Relaxed point defects in CaAl2P2 (R-3m)

Each is one defect in a periodic cell, named by the atoms that it adds and removes. Nearby atoms may have rearranged, and its site needn't be the most stable one. Unless it was free, the lattice is the bulk crystal's, which may come from another functional.

Ca in place of one Al atom (Al19Ca11P20, charge +1), loosely relaxed in r2SCAN:
50
Lattice="-9.605 3.3273 0 -3.842 -4.4364 -8.3584 -5.763 -5.5455 8.3584" pbc="T T T"
P -9.625 -3.341 -6.47
P -5.775 -3.327 -6.467
Al -5.787 -5.552 -5.51
Al -11.546 -2.249 -5.485
Al -7.7 -2.239 -5.47
Al -13.379 -5.625 -2.944
Al -9.573 -5.499 -2.94
Al -5.77 -5.516 -2.934
Al -3.836 -2.274 -2.91
Al -11.523 -2.249 -2.909
Al -7.686 -2.232 -2.906
Al -9.679 1.035 -2.945
P -9.626 -7.785 -2.029
P -15.333 -4.465 -2.005
P -11.515 -4.472 -1.919
P -7.668 -4.452 -1.905
P -13.448 -1.156 -1.915
P -1.929 -1.164 -1.903
P -9.609 -1.141 -1.907
P -5.753 -1.146 -1.931
Ca -11.529 -6.668 0.004
Ca -9.578 -3.357 -0.004
Ca -5.726 -3.355 0.013
Ca -13.42 -3.326 0.031
Ca -11.548 -0.059 0.02
Ca -7.681 -0.062 0.002
Ca -3.859 -0.012 -0.019
Ca -15.265 -6.729 0.082
Ca -7.723 -6.593 0.076
Ca -0.108 -0.105 0.085
P -17.32 -5.602 1.828
P -11.448 -2.291 1.846
P -3.834 -2.138 1.818
P -13.448 -5.562 1.905
P -9.626 -5.588 1.898
P -5.819 -5.613 1.853
P -7.648 -2.253 1.894
P -9.615 1.058 1.907
Al -15.418 -4.468 2.83
Al -7.687 -4.488 2.842
Al -9.585 -1.179 2.842
Al -5.731 -1.12 2.84
Al -9.603 -7.801 2.87
Al -11.51 -4.449 2.859
Ca -13.429 -1.089 3.411
Al -11.463 -4.494 5.426
Al -7.723 -4.537 5.419
P -13.453 -3.415 6.366
P -9.582 -3.366 6.445
Al -13.444 -1.16 6.406

Ca in place of one Al atom (Al19Ca11P20, charge -1), loosely relaxed in r2SCAN:
50
Lattice="-9.605 3.3273 0 -3.842 -4.4364 -8.3584 -5.763 -5.5455 8.3584" pbc="T T T"
Ca -3.854 -4.446 -8.293
P -9.61 -3.315 -6.428
P -5.768 -3.308 -6.426
Al -5.799 -5.554 -5.505
Al -11.543 -2.236 -5.456
Al -7.692 -2.205 -5.453
Al -9.581 -5.609 -2.912
Al -5.76 -5.607 -2.91
Al -13.476 -5.541 -2.913
Al -11.51 -2.233 -2.898
Al -7.671 -2.22 -2.901
Al -3.827 -2.217 -2.889
Al -9.564 1.136 -2.891
P -11.511 -4.465 -1.95
P -7.663 -4.465 -1.942
P -13.445 -1.128 -1.936
P -9.586 -1.11 -1.921
P -5.758 -1.096 -1.924
P -1.9 -1.101 -1.912
P -9.681 -7.753 -1.762
P -15.324 -4.43 -1.785
Ca -9.526 -3.39 -0.072
Ca -3.843 0.087 -0.068
Ca -7.749 -6.703 0.011
Ca -13.412 -3.323 0.006
Ca -5.745 -3.335 -0.042
Ca -11.512 0.003 -0.047
Ca -15.38 -6.642 0.058
Ca -11.564 -6.619 0.06
Ca -7.671 -0.041 0.059
P -5.902 -5.615 1.741
P -11.349 -2.306 1.698
P -3.829 -2.036 1.68
P -13.462 -5.526 1.929
P -9.622 -5.548 1.945
P -7.648 -2.235 1.907
P -9.617 1.092 1.906
P -17.311 -5.565 1.952
Al -5.705 -1.127 2.849
Al -9.613 -7.755 2.911
Al -7.664 -4.462 2.871
Al -15.396 -4.394 2.875
Al -11.521 -4.395 2.875
Al -9.604 -1.148 2.852
Ca -13.407 -1.089 3.011
Al -11.558 -4.397 5.469
Al -7.662 -4.429 5.458
Al -13.47 -1.126 5.819
P -9.607 -3.305 6.432
P -13.446 -3.388 6.615

Ca in place of one P atom (Al20Ca11P19, charge +1, atomic moments summing to 0.6 μB), relaxed in r2SCAN:
50
Lattice="-9.605 3.3273 0 -3.842 -4.4364 -8.3584 -5.763 -5.5455 8.3584" pbc="T T T"
P -9.602 -3.392 -6.566
P -5.838 -3.363 -6.421
Al -11.503 -2.364 -5.601
Al -7.771 -2.249 -5.444
Al -5.758 -5.532 -5.284
Al -10.508 -2.94 -3.3
Al -3.976 -1.009 -3.311
Ca -12.39 -0.504 -3.269
Al -7.754 -2.296 -2.856
Al -9.623 -5.594 -2.809
Al -13.48 -5.55 -2.843
Al -9.574 1.133 -2.844
Al -5.594 -5.45 -2.626
P -9.652 -7.837 -1.877
P -15.393 -4.447 -1.854
P -1.992 -1.24 -1.856
P -9.718 -1.092 -1.861
P -11.569 -4.478 -1.818
P -7.692 -4.483 -1.831
P -5.852 -1.156 -1.84
Ca -15.389 -6.661 0.018
Ca -11.576 -6.683 0.003
Ca -7.704 -6.667 0.011
Ca -13.492 -3.353 0.03
Ca -9.657 -3.323 0.002
Ca -3.869 -0.066 -0.004
Ca -7.731 -0.035 -0.007
Ca -0.062 -0.032 0.02
Ca -5.809 -3.355 0.062
Ca -11.54 -0.003 0.199
P -9.661 -5.501 1.811
P -13.5 -5.569 1.95
P -5.81 -5.565 1.952
P -11.587 -2.246 1.951
P -7.725 -2.239 1.954
P -3.852 -2.219 2.03
P -9.652 1.08 1.965
P -17.37 -5.588 2.057
Al -9.739 -7.686 2.746
Al -11.567 -4.471 2.939
Al -7.753 -4.475 2.915
Al -15.39 -4.437 2.939
Al -5.816 -1.109 2.948
Al -9.65 -1.155 2.95
Al -13.496 -1.134 2.962
Al -7.771 -4.482 5.501
Al -11.563 -4.449 5.531
Al -13.466 -1.115 5.515
P -13.472 -3.321 6.516
P -9.644 -3.335 6.512

Ca in place of one P atom (Al20Ca11P19, charge +3), relaxed in r2SCAN:
50
Lattice="-9.605 3.3273 0 -3.842 -4.4364 -8.3584 -5.763 -5.5455 8.3584" pbc="T T T"
Ca -3.907 -4.434 -8.324
P -9.562 -3.388 -6.666
P -5.84 -3.339 -6.406
Al -11.435 -2.386 -5.735
Al -7.784 -2.239 -5.491
Al -5.774 -5.509 -5.323
Al -10.349 -3.092 -3.473
Ca -12.324 -0.923 -3.327
Al -4.055 -1.706 -2.982
Al -13.478 -5.525 -2.861
Al -9.581 1.114 -2.877
Al -7.732 -2.248 -2.846
Al -9.621 -5.602 -2.745
Al -5.709 -5.437 -2.698
P -9.637 -7.795 -1.874
P -1.994 -1.201 -1.889
P -9.736 -1.143 -1.904
P -5.918 -1.035 -1.86
P -15.384 -4.392 -1.848
P -11.555 -4.406 -1.849
P -7.711 -4.432 -1.801
Ca -11.567 -6.656 0.018
Ca -15.381 -6.624 -0.013
Ca -7.788 -0.009 -0.004
Ca -3.83 -0.025 -0.024
Ca -7.706 -6.645 0.072
Ca -13.497 -3.339 0.066
Ca -9.672 -3.319 0.082
Ca -5.815 -3.309 0.089
Ca -11.562 0.028 0.171
P -5.8 -5.538 1.943
P -11.592 -2.207 1.933
P -13.501 -5.557 1.951
P -9.66 -5.522 1.951
P -7.711 -2.2 1.988
P -3.868 -2.193 2.05
P -9.653 1.109 1.974
P -17.363 -5.596 2.084
Al -9.728 -7.731 2.834
Al -15.384 -4.414 2.932
Al -11.597 -4.42 2.936
Al -7.717 -4.442 2.931
Al -9.665 -1.131 2.948
Al -5.808 -1.038 2.91
Al -13.493 -1.119 2.963
Al -7.734 -4.442 5.483
Al -11.615 -4.323 5.497
Al -13.452 -1.087 5.508
P -13.513 -3.284 6.536
P -9.638 -3.322 6.479

Ca in place of one P atom (Al20Ca11P19, charge +5), relaxed in r2SCAN:
50
Lattice="-9.605 3.3273 0 -3.842 -4.4364 -8.3584 -5.763 -5.5455 8.3584" pbc="T T T"
Ca -13.417 -1.089 -8.309
P -9.536 -3.371 -6.408
P -5.719 -3.344 -6.299
Al -5.899 -5.632 -5.603
Al -11.409 -2.27 -5.596
Al -7.668 -2.204 -5.397
Ca -13.481 -1.006 -3.898
Al -6.441 -5.982 -3.09
Al -10.877 -2.571 -3.078
Al -3.789 -1.317 -3.136
Al -13.461 -5.583 -2.866
Al -7.611 -2.223 -2.863
Al -9.572 1.128 -2.87
Al -9.635 -5.615 -2.829
P -11.549 -4.434 -1.863
P -9.594 -7.787 -1.831
P -7.69 -4.451 -1.849
P -15.345 -4.45 -1.808
P -9.561 -1.097 -1.847
P -5.722 -1.138 -1.828
P -1.888 -1.145 -1.804
Ca -11.536 -6.664 0.047
Ca -9.644 -3.29 0.039
Ca -15.354 -6.677 0.059
Ca -7.672 -6.644 0.07
Ca -5.907 -3.309 0.138
Ca -11.417 0.032 0.14
Ca -7.647 -0.003 0.066
Ca -3.809 -0.007 0.055
Ca -13.454 -3.444 0.176
P -9.622 -5.429 1.852
P -3.914 -2.287 1.88
P -11.56 -2.199 1.933
P -13.449 -5.565 1.983
P -17.312 -5.544 2.042
P -5.764 -5.541 1.956
P -7.718 -2.212 1.986
P -9.602 1.131 2.06
Al -9.595 -7.555 2.726
Al -11.543 -4.412 2.944
Al -7.693 -4.442 2.944
Al -15.348 -4.42 2.953
Al -13.46 -1.139 2.962
Al -9.643 -1.148 2.959
Al -5.793 -1.147 2.95
Al -11.525 -4.386 5.524
Al -7.663 -4.415 5.534
Al -13.459 -1.163 5.533
P -13.443 -3.347 6.538
P -9.591 -3.336 6.534

Ca in place of one P atom (Al20Ca11P19, charge -1), relaxed in r2SCAN:
50
Lattice="-9.605 3.3273 0 -3.842 -4.4364 -8.3584 -5.763 -5.5455 8.3584" pbc="T T T"
P -9.538 -3.307 -6.565
P -5.771 -3.26 -6.448
Al -5.881 -5.48 -5.602
Al -11.417 -2.162 -5.568
Al -7.71 -2.215 -5.399
Al -7.027 -6.099 -3.35
Al -10.369 -2.823 -3.304
Ca -13.5 -2.289 -3.196
Al -13.439 -5.535 -2.805
Al -9.604 -5.414 -2.812
Al -7.687 -2.228 -2.811
Al -9.563 1.149 -2.829
Al -3.816 -2.411 -2.652
P -5.724 -1.084 -1.922
P -1.883 -1.074 -1.895
P -9.614 -7.71 -1.83
P -15.32 -4.345 -1.833
P -11.672 -4.25 -1.763
P -9.56 -1.03 -1.818
P -7.66 -4.384 -1.731
Ca -11.54 0.018 -0.082
Ca -3.806 0.029 -0.087
Ca -9.59 -9.906 0.002
Ca -15.344 -6.605 -0.01
Ca -11.513 -6.587 0.008
Ca -9.638 -3.286 0.046
Ca -5.774 -3.265 -0.017
Ca -7.641 0.036 -0.015
Ca -7.683 -6.59 0.054
Ca -13.486 -3.344 0.229
P -3.882 -2.186 1.781
P -17.272 -5.471 1.932
P -7.685 -2.15 1.95
P -13.452 -5.525 1.985
P -9.611 -5.529 2.019
P -5.762 -5.461 1.967
P -11.539 -2.131 1.958
P -9.612 1.194 1.98
Al -9.597 -1.043 2.942
Al -9.61 -7.789 3.044
Al -15.365 -4.378 2.961
Al -11.528 -4.382 2.955
Al -7.693 -4.364 2.953
Al -13.449 -0.988 2.955
Al -5.732 -1.029 2.964
Al -11.524 -4.402 5.513
Al -7.634 -4.399 5.52
Al -13.462 -0.977 5.534
P -13.409 -3.267 6.488
P -9.575 -3.29 6.471

Ca in place of one P atom (Al20Ca11P19, charge -3), loosely relaxed in r2SCAN:
50
Lattice="-9.605 3.3273 0 -3.842 -4.4364 -8.3584 -5.763 -5.5455 8.3584" pbc="T T T"
P -9.534 -3.303 -6.534
P -5.765 -3.234 -6.459
Al -5.869 -5.456 -5.593
Al -11.438 -2.145 -5.553
Al -7.691 -2.197 -5.395
Al -7.041 -6.12 -3.38
Al -10.398 -2.815 -3.289
Ca -13.527 -2.296 -3.125
Al -13.427 -5.536 -2.788
Al -9.619 -5.392 -2.802
Al -7.679 -2.23 -2.804
Al -9.576 1.145 -2.802
Al -3.835 -2.404 -2.73
P -5.726 -1.09 -1.89
P -1.89 -1.094 -1.873
P -9.625 -7.718 -1.849
P -15.321 -4.374 -1.829
P -7.631 -4.394 -1.751
P -9.549 -1.031 -1.821
P -11.664 -4.278 -1.732
Ca -5.681 -3.318 -0.069
Ca -11.603 -0.047 -0.135
Ca -3.811 0.031 -0.075
Ca -9.596 -9.944 0.007
Ca -15.361 -6.607 0.006
Ca -11.515 -6.579 0.005
Ca -7.67 -6.589 0.02
Ca -9.604 -3.259 0.021
Ca -7.645 0.036 0.009
Ca -13.479 -3.291 0.253
P -3.871 -2.174 1.769
P -17.283 -5.462 1.937
P -9.622 -5.486 1.915
P -13.462 -5.505 1.998
P -5.8 -5.477 1.999
P -11.506 -2.141 1.993
P -7.67 -2.148 1.965
P -9.609 1.205 2.013
Al -11.502 -4.374 2.949
Al -13.447 -0.987 2.904
Al -9.602 -7.706 3.023
Al -15.386 -4.371 2.977
Al -7.718 -4.37 2.953
Al -9.575 -1.049 2.963
Al -5.698 -1.032 2.973
Al -11.522 -4.436 5.521
Al -7.661 -4.429 5.53
Al -13.462 -0.973 5.501
P -13.411 -3.272 6.465
P -9.585 -3.3 6.478

Ca in place of one P atom (Al20Ca11P19, charge +2, atomic moments summing to 0.3 μB), loosely relaxed in r2SCAN:
50
Lattice="-9.605 3.3273 0 -3.842 -4.4364 -8.3584 -5.763 -5.5455 8.3584" pbc="T T T"
P -9.599 -3.388 -6.577
P -5.836 -3.364 -6.405
Al -11.496 -2.368 -5.629
Al -7.773 -2.248 -5.461
Al -5.762 -5.535 -5.28
Al -10.548 -2.943 -3.296
Al -3.972 -1.036 -3.29
Ca -12.402 -0.51 -3.282
Al -13.486 -5.559 -2.855
Al -7.704 -2.277 -2.851
Al -9.574 1.126 -2.861
Al -9.612 -5.612 -2.801
Al -5.607 -5.459 -2.638
P -9.645 -7.827 -1.891
P -15.39 -4.447 -1.853
P -1.988 -1.241 -1.863
P -9.732 -1.121 -1.879
P -11.551 -4.493 -1.826
P -7.695 -4.461 -1.835
P -5.851 -1.131 -1.831
Ca -15.385 -6.655 0.013
Ca -11.571 -6.691 0.012
Ca -7.703 -6.663 0.016
Ca -13.493 -3.353 0.038
Ca -9.66 -3.323 0.032
Ca -3.861 -0.063 0.013
Ca -7.74 -0.032 -0.003
Ca -0.063 -0.031 0.021
Ca -5.806 -3.35 0.069
Ca -11.553 -0.002 0.21
P -9.66 -5.503 1.82
P -5.811 -5.567 1.947
P -13.5 -5.568 1.957
P -11.589 -2.245 1.952
P -7.723 -2.235 1.961
P -3.859 -2.221 2.045
P -9.654 1.083 1.973
P -17.373 -5.592 2.072
Al -9.74 -7.68 2.751
Al -11.568 -4.468 2.936
Al -7.746 -4.475 2.91
Al -15.392 -4.434 2.934
Al -9.654 -1.159 2.947
Al -5.819 -1.096 2.926
Al -13.499 -1.142 2.962
Al -7.756 -4.476 5.492
Al -11.581 -4.421 5.532
Al -13.453 -1.117 5.507
P -13.483 -3.32 6.52
P -9.637 -3.345 6.508

Ca in place of one P atom (Al20Ca11P19, charge +4, atomic moments summing to 0.2 μB), loosely relaxed in r2SCAN:
50
Lattice="-9.605 3.3273 0 -3.842 -4.4364 -8.3584 -5.763 -5.5455 8.3584" pbc="T T T"
Ca -13.418 -1.09 -8.303
P -9.535 -3.372 -6.444
P -5.724 -3.349 -6.286
Al -5.9 -5.645 -5.564
Al -11.402 -2.3 -5.558
Al -7.684 -2.19 -5.412
Ca -13.47 -1.017 -3.83
Al -3.788 -1.38 -3.092
Al -6.339 -5.925 -3.008
Al -10.956 -2.55 -3.002
Al -13.457 -5.58 -2.863
Al -7.635 -2.22 -2.867
Al -9.564 1.121 -2.87
Al -9.637 -5.603 -2.834
P -9.59 -7.78 -1.828
P -15.369 -4.488 -1.806
P -11.538 -4.472 -1.832
P -7.712 -4.444 -1.842
P -9.557 -1.091 -1.833
P -5.741 -1.113 -1.85
P -1.87 -1.116 -1.812
Ca -3.811 -0.008 0.044
Ca -15.349 -6.676 0.057
Ca -11.538 -6.667 0.051
Ca -7.676 -6.649 0.076
Ca -13.455 -3.363 0.087
Ca -9.637 -3.294 0.052
Ca -5.836 -3.344 0.062
Ca -11.486 -0.004 0.076
Ca -7.651 -0.005 0.059
P -13.449 -5.545 1.948
P -5.766 -5.546 1.942
P -9.62 -5.438 1.884
P -3.912 -2.28 1.876
P -11.556 -2.198 1.925
P -7.7 -2.216 1.949
P -9.61 1.126 2.041
P -17.311 -5.56 2.058
Al -9.593 -7.574 2.755
Al -15.342 -4.419 2.947
Al -11.558 -4.402 2.94
Al -7.674 -4.428 2.939
Al -9.63 -1.15 2.947
Al -5.79 -1.137 2.94
Al -13.462 -1.138 2.953
Al -11.543 -4.376 5.516
Al -7.653 -4.404 5.525
Al -13.466 -1.164 5.528
P -13.448 -3.342 6.547
P -9.593 -3.339 6.521

Ca in place of one P atom (Al20Ca11P19, charge -2, atomic moments summing to 0.3 μB), loosely relaxed in r2SCAN:
50
Lattice="-9.605 3.3273 0 -3.842 -4.4364 -8.3584 -5.763 -5.5455 8.3584" pbc="T T T"
P -9.548 -3.301 -6.557
P -5.769 -3.256 -6.445
Al -5.857 -5.477 -5.575
Al -11.445 -2.158 -5.552
Al -7.708 -2.212 -5.397
Al -7.012 -6.106 -3.344
Al -10.373 -2.832 -3.305
Ca -13.495 -2.218 -3.061
Al -13.425 -5.523 -2.8
Al -9.6 -5.415 -2.812
Al -7.684 -2.228 -2.809
Al -9.575 1.146 -2.82
Al -3.829 -2.367 -2.733
P -5.733 -1.076 -1.904
P -1.891 -1.071 -1.895
P -9.62 -7.711 -1.828
P -15.319 -4.357 -1.826
P -9.565 -1.035 -1.824
P -7.646 -4.384 -1.74
P -11.652 -4.274 -1.749
Ca -11.649 -0.064 -0.158
Ca -5.663 -3.34 -0.079
Ca -3.806 0.029 -0.082
Ca -9.604 -9.931 0.001
Ca -15.349 -6.601 -0.008
Ca -11.516 -6.584 0.01
Ca -7.67 -6.585 0.039
Ca -9.62 -3.269 0.034
Ca -7.648 0.022 -0.014
Ca -13.481 -3.308 0.262
P -3.867 -2.174 1.787
P -17.283 -5.471 1.926
P -7.669 -2.159 1.94
P -13.456 -5.525 1.989
P -9.615 -5.496 1.953
P -5.789 -5.476 2.004
P -11.507 -2.14 1.989
P -9.615 1.182 1.982
Al -13.446 -0.992 2.933
Al -9.609 -7.722 3.018
Al -15.38 -4.385 2.97
Al -11.517 -4.383 2.956
Al -7.709 -4.364 2.958
Al -9.572 -1.053 2.954
Al -5.727 -1.034 2.961
Al -11.531 -4.417 5.518
Al -7.646 -4.404 5.528
Al -13.467 -0.967 5.519
P -13.419 -3.263 6.478
P -9.585 -3.288 6.476

Al in place of one P atom (Al21Ca10P19, charge +2), relaxed in r2SCAN:
50
Lattice="-9.605 3.3273 0 -3.842 -4.4364 -8.3584 -5.763 -5.5455 8.3584" pbc="T T T"
P -5.788 -3.364 -6.427
P -9.612 -3.337 -6.419
Al -5.8 -5.597 -5.498
Al -11.557 -2.251 -5.466
Al -7.696 -2.213 -5.457
Al -6.031 -5.652 -2.874
Al -9.636 -5.564 -2.883
Al -13.461 -5.517 -2.887
Al -7.62 -2.233 -2.907
Al -3.779 -1.864 -2.894
Al -9.55 1.107 -2.898
Al -11.241 -2.306 -2.824
Al -13.44 -1.108 -2.752
P -5.735 -1.049 -1.965
P -15.4 -4.467 -1.861
P -7.776 -4.426 -1.869
P -9.474 -1.106 -1.878
P -1.852 -1.052 -1.916
P -9.574 -7.739 -1.836
P -11.529 -4.463 -1.849
Ca -15.37 -6.66 0.021
Ca -11.533 -6.668 0.041
Ca -19.188 -6.643 0.016
Ca -13.463 -3.361 -0.027
Ca -5.829 -3.338 -0.039
Ca -11.47 -0.008 -0.049
Ca -7.653 0.007 0.029
Ca -3.837 -0.001 0.002
Ca -7.69 -6.66 0.065
Ca -9.625 -3.349 0.062
P -3.864 -2.257 1.841
P -13.457 -5.542 1.912
P -5.755 -5.541 1.89
P -11.55 -2.208 1.874
P -7.693 -2.231 1.893
P -9.623 1.102 1.913
P -17.284 -5.576 1.959
P -9.613 -5.604 2.127
Al -9.623 -7.901 2.861
Al -15.358 -4.424 2.9
Al -11.575 -4.409 2.909
Al -7.639 -4.424 2.925
Al -13.455 -1.111 2.899
Al -9.621 -1.125 2.893
Al -5.769 -1.143 2.894
Al -11.541 -4.335 5.479
Al -7.632 -4.344 5.495
Al -13.467 -1.115 5.483
P -13.449 -3.311 6.503
P -9.592 -3.306 6.46

Al in place of one P atom (Al21Ca10P19, charge +4), relaxed in r2SCAN:
50
Lattice="-9.605 3.3273 0 -3.842 -4.4364 -8.3584 -5.763 -5.5455 8.3584" pbc="T T T"
P -5.797 -3.32 -6.44
P -9.656 -3.303 -6.26
Al -5.701 -5.513 -5.556
Al -11.619 -2.167 -5.544
Al -7.689 -2.17 -5.42
Al -13.431 -1.108 -3.461
Al -6.012 -5.719 -2.857
Al -13.441 -5.575 -2.902
Al -9.624 -5.622 -2.857
Al -7.634 -2.221 -2.889
Al -3.831 -1.887 -2.879
Al -9.563 1.123 -2.897
Al -11.264 -2.369 -2.819
P -15.364 -4.474 -1.906
P -11.522 -4.466 -1.866
P -7.689 -4.437 -1.9
P -9.561 -1.104 -1.888
P -5.756 -1.074 -1.899
P -1.896 -1.104 -1.901
P -9.581 -7.772 -1.82
Ca -15.356 -6.665 0.037
Ca -11.529 -6.669 0.036
Ca -19.195 -6.643 -0.013
Ca -13.451 -3.395 0.045
Ca -11.487 0.014 0.026
Ca -7.656 0.005 0.049
Ca -7.685 -6.651 0.058
Ca -9.616 -3.347 0.08
Ca -5.796 -3.299 0.054
Ca -3.856 0.027 0.056
P -17.275 -5.528 1.921
P -13.453 -5.541 1.916
P -5.743 -5.527 1.881
P -11.546 -2.205 1.881
P -7.684 -2.226 1.899
P -9.616 1.09 1.893
P -3.818 -2.206 2.037
P -9.61 -5.576 2.107
Al -9.616 -7.848 2.798
Al -15.339 -4.4 2.906
Al -11.575 -4.405 2.929
Al -7.631 -4.424 2.939
Al -13.445 -1.145 2.937
Al -9.615 -1.146 2.897
Al -5.805 -1.136 2.953
Al -11.543 -4.35 5.486
Al -7.655 -4.38 5.5
Al -13.487 -1.164 5.5
P -13.449 -3.338 6.537
P -9.598 -3.33 6.483

Al in place of one P atom (Al21Ca10P19, charge +3, atomic moments summing to 0.3 μB), relaxed in r2SCAN:
50
Lattice="-9.605 3.3273 0 -3.842 -4.4364 -8.3584 -5.763 -5.5455 8.3584" pbc="T T T"
P -5.795 -3.35 -6.428
P -9.634 -3.325 -6.347
Al -5.767 -5.565 -5.529
Al -11.591 -2.213 -5.497
Al -7.696 -2.196 -5.439
Al -13.431 -1.092 -3.092
Al -6.041 -5.701 -2.893
Al -9.625 -5.592 -2.869
Al -13.449 -5.544 -2.894
Al -7.63 -2.227 -2.899
Al -3.802 -1.833 -2.903
Al -9.554 1.117 -2.898
Al -11.234 -2.347 -2.828
P -15.377 -4.468 -1.879
P -11.522 -4.465 -1.853
P -7.728 -4.431 -1.882
P -9.515 -1.102 -1.88
P -5.749 -1.06 -1.934
P -1.869 -1.072 -1.91
P -9.575 -7.754 -1.822
Ca -15.361 -6.663 0.029
Ca -11.529 -6.674 0.045
Ca -19.192 -6.642 0.006
Ca -13.457 -3.379 0.009
Ca -5.812 -3.323 0.001
Ca -11.484 0.005 -0.021
Ca -7.659 0.008 0.04
Ca -3.846 0.014 0.028
Ca -7.687 -6.655 0.066
Ca -9.613 -3.349 0.073
P -17.278 -5.557 1.947
P -13.454 -5.544 1.914
P -5.75 -5.536 1.884
P -11.548 -2.207 1.875
P -7.686 -2.231 1.895
P -3.851 -2.24 1.909
P -9.626 1.094 1.911
P -9.613 -5.597 2.135
Al -9.621 -7.889 2.834
Al -15.346 -4.413 2.905
Al -11.579 -4.405 2.924
Al -7.633 -4.423 2.936
Al -13.453 -1.127 2.914
Al -9.617 -1.139 2.896
Al -5.783 -1.144 2.922
Al -7.637 -4.354 5.499
Al -11.546 -4.336 5.484
Al -13.473 -1.132 5.49
P -13.452 -3.317 6.522
P -9.594 -3.317 6.472

P in place of one Ca atom (Al20Ca9P21, charge +1), loosely relaxed in r2SCAN:
50
Lattice="-9.605 3.3273 0 -3.842 -4.4364 -8.3584 -5.763 -5.5455 8.3584" pbc="T T T"
P -5.582 -3.346 -6.516
P -9.598 -3.358 -6.446
Al -5.705 -5.598 -5.502
Al -11.587 -2.265 -5.508
Al -7.692 -2.205 -5.538
Al -13.443 -5.593 -2.876
Al -5.747 -5.553 -2.914
Al -7.612 -2.255 -2.916
Al -11.524 -2.214 -2.923
Al -9.65 1.097 -2.887
Al -9.609 -5.55 -2.834
Al -3.818 -2.219 -2.831
P -9.572 -1.145 -1.999
P -15.369 -4.453 -1.913
P -7.671 -4.454 -1.916
P -11.529 -4.438 -1.903
P -13.435 -1.134 -1.904
P -5.76 -1.124 -1.891
P -1.908 -1.136 -1.866
P -9.604 -7.931 -1.804
Ca -15.433 -6.698 -0.05
Ca -11.561 -6.61 -0.005
Ca -7.659 -6.621 -0.001
Ca -13.455 -3.323 -0.003
Ca -9.609 -3.304 -0.002
Ca -5.758 -3.321 -0.006
Ca -11.483 0.022 -0.008
Ca -7.728 0.035 -0.02
Ca -3.813 -0.045 -0.02
P -9.628 -9.234 0.163
P -17.491 -5.567 1.827
P -13.493 -5.544 1.885
P -9.61 -5.53 1.881
P -5.774 -5.53 1.903
P -11.55 -2.217 1.903
P -7.688 -2.225 1.903
P -3.839 -2.215 1.903
P -9.605 1.026 1.913
Al -15.405 -4.413 2.841
Al -11.533 -4.427 2.882
Al -7.692 -4.415 2.9
Al -5.769 -1.162 2.897
Al -13.455 -1.09 2.89
Al -9.615 -1.138 2.925
Al -9.612 -7.66 2.992
Al -11.519 -4.466 5.441
Al -7.729 -4.52 5.487
Al -13.413 -1.183 5.47
P -13.451 -3.385 6.38
P -9.607 -3.364 6.491

P in place of one Ca atom (Al20Ca9P21, charge -1), loosely relaxed in r2SCAN:
50
Lattice="-9.605 3.3273 0 -3.842 -4.4364 -8.3584 -5.763 -5.5455 8.3584" pbc="T T T"
P -9.675 -3.315 -6.436
P -5.873 -3.292 -6.41
Al -5.768 -5.509 -5.49
Al -11.631 -2.252 -5.458
Al -7.757 -2.206 -5.432
Al -13.422 -5.598 -2.89
Al -5.746 -5.545 -2.923
Al -11.538 -2.232 -2.874
Al -7.706 -2.184 -2.865
Al -3.882 -2.202 -2.856
Al -9.672 1.072 -2.921
Al -9.565 -5.571 -2.842
P -9.542 -7.896 -1.853
P -11.509 -4.482 -1.883
P -15.33 -4.444 -1.948
P -7.67 -4.431 -1.905
P -1.954 -1.151 -1.914
P -13.452 -1.121 -1.887
P -9.642 -1.122 -1.876
P -5.788 -1.125 -1.821
Ca -15.499 -6.663 -0.096
P -18.29 -5.966 -0.108
Ca -11.525 -6.757 0.012
Ca -7.596 -6.63 -0.028
Ca -13.443 -3.345 -0.008
Ca -9.614 -3.332 0.004
Ca -5.765 -3.317 0.013
Ca -3.802 -0.001 0.022
Ca -11.516 0.068 0.018
Ca -7.761 0.101 -0.007
P -13.503 -5.562 1.86
P -9.604 -5.564 1.85
P -5.768 -5.538 1.909
P -11.546 -2.229 1.889
P -7.708 -2.225 1.904
P -3.869 -2.203 1.917
P -9.657 1.066 1.941
P -17.501 -5.496 2.015
Al -11.535 -4.474 2.83
Al -15.413 -4.44 2.844
Al -7.703 -4.438 2.905
Al -13.446 -1.101 2.889
Al -9.633 -1.118 2.914
Al -5.8 -1.125 2.892
Al -9.803 -7.708 2.961
Al -11.469 -4.54 5.388
Al -13.387 -1.183 5.449
Al -7.695 -4.514 5.511
P -13.411 -3.455 6.212
P -9.615 -3.374 6.457

P in place of one Ca atom (Al20Ca9P21, charge -3), loosely relaxed in r2SCAN:
50
Lattice="-9.605 3.3273 0 -3.842 -4.4364 -8.3584 -5.763 -5.5455 8.3584" pbc="T T T"
P -9.639 -3.305 -6.468
P -5.874 -3.327 -6.373
Al -5.751 -5.531 -5.464
Al -11.562 -2.236 -5.427
Al -7.735 -2.206 -5.418
Al -13.438 -5.61 -2.858
Al -5.758 -5.573 -2.889
Al -9.62 -5.475 -2.942
Al -11.542 -2.26 -2.855
Al -3.863 -2.235 -2.932
Al -7.716 -2.208 -2.843
Al -9.593 1.138 -2.825
P -11.526 -4.479 -1.851
P -7.688 -4.46 -1.883
P -15.326 -4.448 -1.893
P -13.458 -1.131 -1.882
P -1.977 -1.141 -1.935
P -5.765 -1.164 -1.846
P -9.639 -1.123 -1.847
P -9.124 -8.693 -0.49
Ca -11.324 -6.933 -0.131
Ca -15.661 -6.601 0.02
Ca -13.432 -3.377 0.036
Ca -9.616 -3.358 0.009
Ca -5.742 -3.339 0.037
Ca -3.787 -0.001 0.029
Ca -11.506 0.068 0.019
Ca -7.731 0.057 0.014
Ca -7.569 -6.637 0.106
P -9.639 -5.594 1.799
P -13.458 -5.58 1.873
P -11.523 -2.24 1.883
P -7.695 -2.233 1.899
P -9.62 1.078 1.95
P -5.721 -5.536 1.995
P -3.848 -2.239 1.964
P -17.247 -5.534 2.139
Al -9.67 -7.802 2.842
Al -11.514 -4.503 2.842
Al -7.765 -4.484 2.836
Al -9.617 -1.12 2.923
Al -5.784 -1.078 2.863
Al -15.315 -4.461 2.99
Al -13.386 -1.14 3.019
Al -7.892 -4.554 5.361
Al -11.507 -4.534 5.414
Al -13.446 -1.207 5.633
P -5.915 -3.367 5.903
P -13.36 -3.468 6.394
P -9.669 -3.378 6.493
